Relaxed point defects in BiAsGa2O6 (R3)

Each is one defect in a periodic cell, named by the atoms that it adds and removes. Nearby atoms may have rearranged, and its site needn't be the most stable one. Unless it was free, the lattice is the bulk crystal's, which may come from another functional.

Sn in place of one Ga atom (As6Bi6Ga11O36Sn, charge +1), loosely relaxed in r2SCAN+rVV10:
60
Lattice="-2.5014 -7.221 6.3066 -7.5043 1.4442 6.3066 -7.5043 -1.4442 -6.3066" pbc="T T T"
Bi -7.486 -1.378 -4.103
As -7.506 -4.331 -1.857
O -9.141 -4.331 -1.09
O -11.695 -2.916 -1.068
O -6.69 -2.918 -1.088
O -9.18 -1.416 -1.087
O -4.193 -1.415 -1.093
Ga -9.99 -5.762 0.042
Ga -9.981 -2.888 0.043
Ga -5.016 -2.903 0.027
Ga -7.501 -1.453 0.055
Ga -12.436 -1.406 0.063
Ga -2.57 -1.401 0.054
O -10.914 -7.069 1.108
O -8.408 -5.91 1.106
O -10.683 -4.33 1.108
O -5.675 -4.341 1.115
O -13.35 -2.751 1.141
O -8.395 -2.779 1.113
O -3.404 -2.776 1.084
O -10.876 -1.565 1.12
O -5.9 -1.579 1.102
O -0.947 -1.51 1.131
O -13.214 0.005 1.084
O -8.189 -0.013 1.117
O -3.207 0.031 1.115
Bi -12.463 -4.379 2.201
Bi -7.49 -4.349 2.179
Bi -9.989 0.011 2.194
Bi -5.015 -0.021 2.19
As -10.049 -2.935 4.433
As -4.945 -2.889 4.433
As -12.499 -7.224 4.456
As -7.522 -7.225 4.45
O -14.135 -7.22 5.219
O -9.148 -7.227 5.22
O -4.131 -7.216 5.231
O -16.698 -5.785 5.21
O -11.691 -5.804 5.221
O -6.691 -5.813 5.217
O -14.187 -4.301 5.216
O -9.193 -4.303 5.229
O -4.163 -4.304 5.202
O -11.654 -2.911 5.213
O -6.626 -2.943 5.169
O -9.25 -1.453 5.174
O -6.642 0.073 5.17
Ga -15.001 -5.766 6.335
Ga -10.02 -5.798 6.348
Ga -4.996 -5.764 6.339
Sn -7.505 -1.441 6.296
Ga -7.518 -4.411 6.357
Ga -12.518 -4.346 6.357
O -13.417 -5.663 7.416
O -8.427 -5.679 7.427
O -10.922 -4.474 7.414
O -5.904 -4.432 7.381
O -8.217 -2.948 7.441
Bi -10.065 -2.908 8.498
As -10.025 -5.715 10.737

Sn in place of one Ga atom (As6Bi6Ga11O36Sn, charge -1), loosely relaxed in r2SCAN+rVV10:
60
Lattice="-2.5014 -7.221 6.3066 -7.5043 1.4442 6.3066 -7.5043 -1.4442 -6.3066" pbc="T T T"
Bi -7.588 -1.49 -4.018
As -7.544 -4.389 -1.807
O -6.713 -2.936 -1.091
O -4.219 -1.417 -1.149
O -9.125 -4.347 -0.956
O -9.201 -1.473 -1.031
O -11.667 -2.999 -0.809
Ga -5.024 -2.894 -0.005
Ga -7.493 -1.448 0.049
Ga -2.566 -1.387 0.024
Ga -9.955 -5.815 0.175
Ga -9.951 -2.919 0.198
Ga -12.462 -1.61 0.467
O -3.414 -2.779 0.997
O -8.148 0.038 1.043
O -5.686 -4.326 1.099
O -5.892 -1.541 1.079
O -3.269 0.021 1.093
O -8.352 -5.961 1.192
O -8.332 -2.755 1.195
O -1.005 -1.565 1.163
O -13.251 -0.06 1.243
O -10.95 -7.086 1.252
O -10.584 -4.374 1.276
O -10.771 -1.553 1.292
O -13.246 -2.826 1.719
Bi -7.447 -4.364 2.247
Bi -5.134 0.08 2.223
Bi -9.843 0.064 2.27
Bi -12.388 -4.576 2.376
O -7.079 0.498 3.831
As -10.082 -2.871 4.347
As -7.529 -7.229 4.386
As -4.736 -2.915 4.451
As -12.616 -7.311 4.561
O -6.472 -3.07 4.866
O -9.292 -1.391 5.044
O -9.198 -4.302 5.06
O -9.16 -7.23 5.173
O -11.757 -5.857 5.236
O -6.702 -5.828 5.151
O -11.691 -2.913 5.156
O -4.171 -7.165 5.265
O -16.684 -5.798 5.34
O -14.197 -4.355 5.254
O -4.079 -4.352 5.297
O -14.179 -7.359 5.428
Sn -7.305 -1.158 5.988
Ga -7.453 -4.303 6.178
Ga -9.996 -5.747 6.251
Ga -15.015 -5.881 6.437
Ga -5.013 -5.785 6.395
Ga -12.524 -4.348 6.369
O -8.13 -2.778 7.053
O -8.41 -5.55 7.334
O -10.859 -4.393 7.301
O -5.914 -4.393 7.314
O -13.384 -5.667 7.477
Bi -9.834 -2.819 8.299
As -10.295 -5.204 10.477

Sn in place of one Ga atom (As6Bi6Ga11O36Sn, charge -3), loosely relaxed in r2SCAN+rVV10:
60
Lattice="-2.5014 -7.221 6.3066 -7.5043 1.4442 6.3066 -7.5043 -1.4442 -6.3066" pbc="T T T"
Bi -7.473 -1.398 -3.969
As -7.638 -4.412 -1.951
O -6.723 -2.979 -1.345
O -9.429 -1.409 -1.259
O -9.245 -4.353 -1.152
O -3.923 -1.701 -1.075
O -11.761 -2.915 -1.026
Sn -7.54 -1.402 -0.172
Ga -4.859 -2.925 -0.076
Ga -9.989 -5.712 0.15
Ga -10.115 -2.842 0.071
Ga -2.519 -1.504 0.131
Ga -12.56 -1.402 0.123
O -5.714 -4.313 0.889
O -8.471 -2.754 0.905
O -5.855 -1.595 0.984
O -8.351 -5.778 1.069
O -10.972 -1.488 1.126
O -8.222 0.075 1.098
O -10.888 -7.037 1.247
O -10.732 -4.284 1.19
O -13.425 -2.746 1.229
O -0.905 -1.56 1.22
O -3.162 -0.029 1.236
O -13.25 0.056 1.153
O -3.376 -2.866 1.276
Bi -5.057 -0.029 2.132
Bi -12.516 -4.335 2.298
Bi -10.019 0.075 2.347
Bi -7.319 -4.327 2.355
As -6.611 -6.54 3.647
As -12.709 -7.171 4.35
As -9.913 -2.845 4.428
As -5 -2.929 4.522
O -9.485 -7.147 4.961
O -11.851 -5.776 5.084
O -14.255 -4.34 5.108
O -11.574 -3.002 5.119
O -14.307 -7.217 5.173
O -9.106 -4.288 5.157
O -16.733 -5.785 5.287
O -6.51 -5.744 5.338
O -4.142 -4.276 5.337
O -6.598 -2.881 5.327
O -9.074 -1.545 5.339
O -6.695 0.012 5.312
O -4.053 -7.228 5.405
Ga -10.008 -5.79 6.161
Ga -12.534 -4.362 6.281
Ga -7.461 -4.372 6.343
Ga -15.048 -5.735 6.366
Ga -4.963 -5.792 6.463
Ga -7.513 -1.463 6.496
O -13.403 -5.726 7.291
O -8.422 -5.692 7.335
O -10.891 -4.482 7.262
O -5.907 -4.462 7.524
O -8.172 -2.97 7.499
Bi -10.022 -3.062 8.532
As -10.013 -5.786 10.861

Sn in place of one Ga atom (As6Bi6Ga11O36Sn, charge -2, atomic moments summing to 0.6 μB), loosely relaxed in r2SCAN+rVV10:
60
Lattice="-2.5014 -7.221 6.3066 -7.5043 1.4442 6.3066 -7.5043 -1.4442 -6.3066" pbc="T T T"
Bi -7.513 -1.431 -3.998
As -7.614 -4.419 -1.926
O -6.702 -3.002 -1.274
O -9.403 -1.415 -1.233
O -9.227 -4.347 -1.138
O -3.977 -1.689 -1.089
O -11.756 -2.904 -1.017
Sn -7.517 -1.402 -0.172
Ga -4.867 -2.929 -0.046
Ga -9.999 -5.725 0.126
Ga -10.104 -2.858 0.061
Ga -2.536 -1.501 0.076
Ga -12.558 -1.401 0.146
O -8.47 -2.739 0.933
O -5.681 -4.334 1.001
O -5.868 -1.604 1.015
O -8.375 -5.783 1.084
O -10.962 -1.514 1.145
O -8.21 0.066 1.073
O -10.889 -7.052 1.225
O -10.73 -4.294 1.179
O -3.368 -2.852 1.25
O -13.431 -2.742 1.227
O -0.923 -1.556 1.171
O -3.169 -0.025 1.184
O -13.225 0.06 1.205
Bi -5.04 -0.015 2.116
Bi -12.523 -4.345 2.278
Bi -7.387 -4.29 2.289
Bi -9.987 0.012 2.304
As -6.762 -6.594 3.716
As -12.698 -7.176 4.375
As -9.95 -2.842 4.437
As -4.998 -2.901 4.52
O -9.445 -7.154 4.945
O -11.839 -5.784 5.113
O -9.115 -4.284 5.133
O -14.278 -7.213 5.228
O -14.243 -4.334 5.165
O -11.597 -3 5.161
O -4.07 -7.213 5.333
O -16.717 -5.791 5.301
O -6.488 -5.692 5.269
O -4.143 -4.272 5.311
O -6.602 -2.865 5.315
O -9.088 -1.535 5.308
O -6.686 0.032 5.323
Ga -10.005 -5.79 6.14
Ga -12.523 -4.366 6.317
Ga -7.467 -4.345 6.334
Ga -4.957 -5.79 6.445
Ga -15.039 -5.739 6.392
Ga -7.513 -1.453 6.469
O -8.4 -5.707 7.279
O -10.875 -4.496 7.288
O -13.396 -5.711 7.355
O -5.909 -4.467 7.496
O -8.169 -2.955 7.481
Bi -10.005 -3.033 8.518
As -9.992 -5.779 10.845

Sn in place of one Ga atom (As6Bi6Ga11O36Sn, atomic moments summing to 0.6 μB), loosely relaxed in r2SCAN+rVV10:
60
Lattice="-2.5014 -7.221 6.3066 -7.5043 1.4442 6.3066 -7.5043 -1.4442 -6.3066" pbc="T T T"
Bi -7.481 -1.405 -4.124
As -7.498 -4.33 -1.859
O -9.126 -4.331 -1.083
O -11.65 -2.907 -1.093
O -6.682 -2.912 -1.084
O -9.166 -1.404 -1.096
O -4.199 -1.398 -1.127
Ga -9.976 -2.883 0.032
Ga -4.99 -2.892 0.03
Ga -12.429 -1.408 0.032
Ga -7.488 -1.438 0.046
Ga -2.559 -1.405 0.02
Ga -9.999 -5.758 0.055
O -3.36 -2.79 1.016
O -10.912 -7.071 1.125
O -8.406 -5.892 1.114
O -10.677 -4.318 1.117
O -5.694 -4.321 1.115
O -8.391 -2.758 1.108
O -13.342 -2.736 1.115
O -10.867 -1.552 1.103
O -5.883 -1.558 1.083
O -0.918 -1.495 1.069
O -13.193 0.002 1.088
O -8.187 -0.004 1.116
O -3.197 0.024 1.093
Bi -12.477 -4.356 2.184
Bi -7.492 -4.32 2.2
Bi -9.988 0.015 2.198
Bi -4.998 -0.011 2.196
As -4.866 -2.881 4.337
As -7.533 -7.199 4.44
As -10.063 -2.941 4.416
As -12.488 -7.209 4.454
O -9.247 -1.441 5.087
O -14.125 -7.201 5.218
O -9.158 -7.208 5.216
O -4.13 -7.197 5.205
O -11.695 -5.794 5.233
O -6.699 -5.803 5.214
O -14.184 -4.297 5.224
O -9.21 -4.303 5.217
O -4.168 -4.301 5.232
O -6.605 -2.971 5.156
O -11.675 -2.911 5.189
O -6.626 0.085 5.152
O -16.7 -5.787 5.25
Sn -7.496 -1.466 6.245
Ga -15.003 -5.755 6.349
Ga -4.998 -5.751 6.34
Ga -10.021 -5.765 6.371
Ga -7.513 -4.37 6.37
Ga -12.517 -4.329 6.375
O -13.421 -5.652 7.428
O -8.41 -5.684 7.407
O -10.938 -4.456 7.432
O -5.906 -4.448 7.419
O -8.231 -2.914 7.414
Bi -10.109 -2.905 8.623
As -10.013 -5.695 10.724

Sn in place of one Ga atom (As6Bi6Ga11O36Sn, charge +1), loosely relaxed in HSE06:
60
Lattice="-2.5014 -7.221 6.3066 -7.5043 1.4442 6.3066 -7.5043 -1.4442 -6.3066" pbc="T T T"
Bi -7.484 -1.388 -4.123
As -7.51 -4.332 -1.845
O -9.135 -4.334 -1.08
O -11.695 -2.924 -1.065
O -6.694 -2.926 -1.083
O -9.183 -1.411 -1.082
O -4.194 -1.408 -1.086
Ga -9.979 -2.888 0.049
Ga -5.016 -2.903 0.029
Ga -9.992 -5.764 0.051
Ga -7.499 -1.453 0.057
Ga -12.434 -1.409 0.062
Ga -2.572 -1.403 0.06
O -10.912 -7.076 1.11
O -8.405 -5.906 1.102
O -10.692 -4.33 1.102
O -5.684 -4.342 1.105
O -13.36 -2.756 1.125
O -8.39 -2.781 1.111
O -3.401 -2.782 1.082
O -10.875 -1.559 1.116
O -5.896 -1.572 1.096
O -0.938 -1.515 1.117
O -13.219 0 1.075
O -8.193 -0.01 1.109
O -3.215 0.028 1.113
Bi -12.464 -4.372 2.184
Bi -7.487 -4.351 2.164
Bi -9.986 0.013 2.176
Bi -5.016 -0.02 2.179
As -10.045 -2.933 4.444
As -4.946 -2.887 4.445
As -12.499 -7.225 4.466
As -7.52 -7.224 4.463
O -14.128 -7.222 5.225
O -9.139 -7.225 5.227
O -4.129 -7.214 5.241
O -16.707 -5.793 5.218
O -11.694 -5.812 5.225
O -6.696 -5.818 5.226
O -14.195 -4.299 5.22
O -9.192 -4.296 5.233
O -4.168 -4.297 5.211
O -11.646 -2.908 5.216
O -6.62 -2.927 5.173
O -9.24 -1.466 5.183
O -6.659 0.073 5.174
Ga -15.004 -5.768 6.339
Ga -10.019 -5.796 6.349
Ga -4.998 -5.765 6.349
Sn -7.503 -1.439 6.296
Ga -7.515 -4.408 6.36
Ga -12.519 -4.346 6.354
O -13.414 -5.666 7.409
O -8.423 -5.678 7.425
O -10.919 -4.465 7.403
O -5.901 -4.424 7.376
O -8.217 -2.935 7.424
Bi -10.057 -2.91 8.479
As -10.031 -5.717 10.752

Sn in place of one Ga atom (As6Bi6Ga11O36Sn, atomic moments summing to 0.6 μB), loosely relaxed in HSE06:
60
Lattice="-2.5014 -7.221 6.3066 -7.5043 1.4442 6.3066 -7.5043 -1.4442 -6.3066" pbc="T T T"
Bi -7.475 -1.41 -4.142
As -7.494 -4.329 -1.848
O -9.118 -4.334 -1.081
O -11.645 -2.923 -1.099
O -6.686 -2.917 -1.078
O -9.168 -1.396 -1.092
O -4.198 -1.388 -1.115
Ga -9.972 -2.884 0.033
Ga -4.991 -2.889 0.039
Ga -12.43 -1.415 0.026
Ga -2.556 -1.405 0.028
Ga -9.996 -5.762 0.061
Ga -7.486 -1.435 0.051
O -3.359 -2.786 1.022
O -10.908 -7.079 1.123
O -8.4 -5.892 1.11
O -10.682 -4.319 1.108
O -5.703 -4.321 1.107
O -8.388 -2.761 1.105
O -13.345 -2.745 1.093
O -5.882 -1.551 1.086
O -10.869 -1.549 1.094
O -0.905 -1.497 1.055
O -13.199 -0.004 1.073
O -8.19 0.001 1.114
O -3.201 0.022 1.096
Bi -12.473 -4.349 2.168
Bi -7.493 -4.323 2.18
Bi -9.987 0.014 2.177
Bi -4.997 -0.005 2.179
As -10.063 -2.937 4.428
As -4.87 -2.897 4.354
As -12.487 -7.208 4.462
As -7.531 -7.195 4.457
O -9.243 -1.449 5.092
O -6.645 0.079 5.145
O -14.12 -7.211 5.218
O -9.149 -7.209 5.225
O -4.124 -7.198 5.211
O -16.702 -5.794 5.248
O -11.697 -5.803 5.238
O -6.703 -5.807 5.227
O -14.189 -4.294 5.228
O -9.221 -4.297 5.22
O -4.168 -4.3 5.245
O -6.604 -2.957 5.151
O -11.667 -2.904 5.201
Sn -7.501 -1.469 6.244
Ga -15.001 -5.76 6.35
Ga -5.001 -5.753 6.347
Ga -10.018 -5.759 6.378
Ga -7.513 -4.358 6.371
Ga -12.514 -4.328 6.377
O -13.417 -5.658 7.421
O -8.406 -5.675 7.409
O -10.939 -4.452 7.433
O -5.902 -4.443 7.42
O -8.236 -2.901 7.393
Bi -10.13 -2.898 8.628
As -10.017 -5.699 10.735

Sn in place of one Ga atom (As6Bi6Ga11O36Sn, charge -1), loosely relaxed in HSE06:
60
Lattice="-2.5014 -7.221 6.3066 -7.5043 1.4442 6.3066 -7.5043 -1.4442 -6.3066" pbc="T T T"
Bi -7.571 -1.496 -4.039
As -7.536 -4.373 -1.804
O -6.71 -2.94 -1.074
O -4.227 -1.405 -1.133
O -9.109 -4.343 -0.959
O -9.193 -1.465 -1.027
O -11.667 -2.999 -0.815
Ga -5.028 -2.891 0.01
Ga -2.579 -1.375 0.033
Ga -7.496 -1.447 0.06
Ga -9.946 -5.819 0.165
Ga -9.947 -2.924 0.19
Ga -12.462 -1.633 0.461
O -3.413 -2.779 0.998
O -8.165 0.037 1.043
O -5.693 -4.333 1.101
O -5.898 -1.535 1.087
O -1.005 -1.545 1.141
O -3.28 0.025 1.101
O -10.929 -7.099 1.245
O -8.338 -5.971 1.168
O -8.331 -2.77 1.186
O -13.268 -0.082 1.18
O -10.578 -4.382 1.263
O -10.769 -1.546 1.264
O -13.22 -2.839 1.712
Bi -7.455 -4.378 2.229
Bi -5.144 0.086 2.21
Bi -9.858 0.065 2.25
Bi -12.37 -4.578 2.367
O -7.085 0.524 3.833
As -7.535 -7.221 4.415
As -10.082 -2.876 4.365
As -4.743 -2.923 4.467
As -12.591 -7.31 4.557
O -6.462 -3.082 4.894
O -9.205 -4.285 5.085
O -9.289 -1.408 5.065
O -9.155 -7.221 5.191
O -11.751 -5.862 5.238
O -6.719 -5.827 5.173
O -14.194 -4.338 5.239
O -11.683 -2.906 5.167
O -4.184 -7.149 5.266
O -16.688 -5.791 5.323
O -4.08 -4.342 5.315
O -14.159 -7.354 5.398
Sn -7.319 -1.17 5.985
Ga -7.45 -4.307 6.208
Ga -9.996 -5.746 6.264
Ga -15.012 -5.894 6.404
Ga -5.009 -5.785 6.415
Ga -12.532 -4.348 6.361
O -8.13 -2.779 7.078
O -8.416 -5.553 7.347
O -10.867 -4.386 7.295
O -5.907 -4.4 7.333
O -13.387 -5.677 7.454
Bi -9.847 -2.822 8.298
As -10.309 -5.194 10.481

Sn in place of one Ga atom (As6Bi6Ga11O36Sn, charge -2, atomic moments summing to 0.7 μB), loosely relaxed in HSE06:
60
Lattice="-2.5014 -7.221 6.3066 -7.5043 1.4442 6.3066 -7.5043 -1.4442 -6.3066" pbc="T T T"
Bi -7.562 -1.344 -3.957
As -7.5 -4.309 -1.864
O -6.687 -2.895 -1.054
O -4.231 -1.383 -1.108
O -9.092 -4.324 -0.991
O -9.163 -1.424 -0.941
O -11.698 -3.052 -0.758
Ga -5.016 -2.889 0.033
Ga -2.59 -1.323 0.033
Ga -9.925 -5.821 0.082
Ga -7.481 -1.438 0.122
Ga -9.949 -2.915 0.155
Ga -12.642 -1.945 0.741
O -0.926 -1.372 0.858
O -8.304 -6.039 1.036
O -3.381 -2.747 1.01
O -5.701 -4.338 1.117
O -5.872 -1.535 1.13
O -13.248 -0.201 1.149
O -8.142 0.045 1.148
O -3.306 0.083 1.103
O -10.979 -7.041 1.164
O -10.509 -4.4 1.241
O -8.338 -2.776 1.205
O -10.829 -1.547 1.182
Bi -7.509 -4.456 2.178
O -13.065 -2.956 2.215
Bi -9.938 0.026 2.23
Bi -5.107 0.096 2.226
Bi -12.215 -4.792 2.443
O -7.2 0.333 4.114
As -7.554 -7.196 4.434
As -10.092 -2.909 4.351
As -4.75 -2.888 4.424
As -12.45 -7.272 4.505
O -6.484 -3.072 4.774
O -9.281 -1.428 4.965
O -14.085 -7.171 5.071
O -4.325 -7.074 5.138
O -9.198 -4.279 5.122
O -6.77 -5.782 5.213
O -14.149 -4.267 5.157
O -4.066 -4.34 5.205
O -11.651 -2.882 5.216
O -9.128 -7.192 5.298
O -16.718 -5.865 5.282
O -11.663 -5.829 5.265
Sn -7.349 -1.068 5.849
Ga -7.468 -4.23 6.203
Ga -15.011 -6.052 6.342
Ga -9.985 -5.727 6.344
Ga -12.557 -4.343 6.329
Ga -5.042 -5.728 6.354
O -8.156 -2.711 7.058
O -10.899 -4.369 7.325
O -5.889 -4.311 7.26
O -13.397 -5.722 7.372
O -8.413 -5.489 7.441
Bi -9.829 -2.828 8.3
As -10.341 -5.28 10.475

Sn in place of one Ga atom (As6Bi6Ga11O36Sn, charge -3), relaxed in HSE06:
60
Lattice="-2.5014 -7.221 6.3066 -7.5043 1.4442 6.3066 -7.5043 -1.4442 -6.3066" pbc="T T T"
Bi -7.496 -1.557 -4.277
As -7.392 -4.306 -1.691
O -11.293 -2.946 -1.211
O -9.086 -1.367 -0.965
O -4.268 -1.429 -1.047
O -8.979 -4.322 -0.913
O -6.664 -2.895 -0.856
Ga -12.425 -1.531 -0.184
Ga -2.581 -1.468 0.021
Ga -9.916 -2.908 0.131
Ga -9.968 -5.797 0.162
Ga -7.485 -1.389 0.218
Ga -5.009 -2.881 0.272
O -13.284 -2.897 0.908
O -13.206 -0.12 0.988
O -10.928 -7.143 1.144
O -3.369 -2.767 1.124
O -10.919 -1.567 1.059
O -3.182 -0.003 1.08
O -8.404 -5.975 1.234
O -10.631 -4.344 1.242
O -5.77 -4.298 1.347
O -8.405 -2.709 1.306
O -5.892 -1.48 1.259
O -8.231 0.043 1.253
Bi -12.554 -4.403 2.099
Bi -10.064 -0.078 2.258
Bi -4.977 0.11 2.28
Bi -7.579 -4.331 2.421
As -4.405 -2.944 4.14
As -7.635 -7.286 4.499
As -12.396 -7.203 4.543
As -10.257 -2.971 4.469
O -7.053 -3.207 4.803
O -6.311 -0.288 4.895
O -4.25 -7.017 5.037
O -9.407 -1.454 5.026
O -14.059 -7.195 5.202
O -6.797 -5.883 5.181
O -9.44 -4.361 5.197
O -9.199 -7.225 5.342
O -16.677 -5.698 5.268
O -11.802 -2.888 5.334
O -11.731 -5.801 5.377
O -14.149 -4.294 5.387
O -4.131 -4.204 5.423
Sn -7.434 -1.566 5.884
Ga -7.579 -4.344 6.239
Ga -5.024 -5.774 6.281
Ga -15.023 -5.808 6.391
Ga -10.094 -5.682 6.524
Ga -12.544 -4.295 6.604
O -8.325 -0.054 7.034
O -8.138 -2.858 7.225
O -8.418 -5.638 7.412
O -5.951 -4.515 7.356
O -13.454 -5.706 7.532
O -10.943 -4.348 7.538
Bi -9.908 -2.783 8.94
As -10.245 -5.171 10.376
